Relaxed crystal structures

Cd4BeS5 (I-4), relaxed in r2SCAN:
{"group": "I-4", "cell": {"a": 8.922, "c": 5.691}, "sites": [["Cd", "8g", 0.1045, 0.2902, 0.4999], ["Be", "2a", 0, 0, 0], ["S", "2c", 0, 0.5, 0.25], ["S", "8g", 0.0837, 0.8217, 0.786]]}
